Relaxed surfaces of MnCu4Ga (P-3m1)

Miller indices refer to the conventional cell with roughly a = 2.6 Å, c = 12.6 Å. A slab's termination, or an adsorbate's site, needn't be the most stable one. Unless it was free, the lattice is the bulk crystal's, which may come from another functional.

A (01-13) slab (48 Cu, 12 Ga and 12 Mn atoms), relaxed in r2SCAN:
72
Lattice="5.2406 0 0 1.2783 14.3534 0 0 0 26.3741" pbc="T T F"
Ga 1.147 6.367 6.757
Cu 2.479 4.617 7.777
Cu 5.063 4.616 7.774
Mn 2.554 0.112 7.998
Mn 5.174 0.112 7.996
Cu 1.165 2.486 7.993
Cu 3.786 2.48 7.996
Ga 2.47 7.931 8.481
Ga 5.057 7.933 8.459
Cu 2.486 12.3 8.66
Cu 5.105 12.299 8.662
Cu 1.151 10.144 8.844
Cu 3.77 10.134 8.837
Cu 3.751 5.876 9.539
Cu 1.128 5.854 9.628
Cu 2.436 3.587 9.954
Cu 5.053 3.591 9.951
Mn 1.165 1.223 10.122
Mn 3.785 1.218 10.127
Cu 3.757 13.346 10.538
Cu 6.38 13.346 10.542
Ga 1.1 8.787 10.943
Cu 2.423 11.112 10.853
Cu 5.038 11.111 10.852
Ga 3.72 8.815 11.004
Cu 2.424 6.754 11.593
Cu 5.019 6.755 11.593
Cu 1.093 4.613 11.89
Cu 3.713 4.617 11.869
Mn 2.417 2.32 12.178
Mn 5.036 2.326 12.168
Cu 1.121 0.068 12.486
Cu 3.735 0.066 12.489
Cu 3.683 12.234 12.805
Cu 6.305 12.239 12.811
Ga 2.363 10.046 13.18
Ga 4.999 10.051 13.184
Cu 1.057 7.858 13.552
Cu 3.679 7.863 13.559
Cu 2.349 5.678 13.875
Cu 4.963 5.676 13.877
Mn 1.048 3.418 14.196
Mn 3.667 3.424 14.186
Cu 2.371 1.127 14.495
Cu 4.991 1.131 14.474
Cu 2.343 13.343 14.77
Cu 4.938 13.343 14.77
Ga 1.022 11.311 15.42
Ga 3.642 11.282 15.36
Cu 2.324 8.987 15.512
Cu 4.939 8.986 15.51
Cu 0.983 6.752 15.822
Cu 3.606 6.752 15.826
Mn 2.299 4.527 16.237
Mn 4.919 4.521 16.242
Cu 1.031 2.153 16.412
Cu 3.648 2.157 16.41
Cu 6.234 14.243 16.736
Cu 3.611 14.222 16.825
Cu 0.971 9.954 17.52
Cu 3.593 9.963 17.526
Cu 2.258 7.799 17.702
Cu 4.877 7.798 17.704
Ga 2.305 12.165 17.904
Ga 4.892 12.167 17.884
Cu 2.299 3.264 18.368
Cu 4.919 3.258 18.37
Mn 0.911 5.633 18.368
Mn 3.53 5.633 18.366
Cu 1.021 1.129 18.589
Cu 3.606 1.127 18.587
Ga 6.218 13.731 19.607
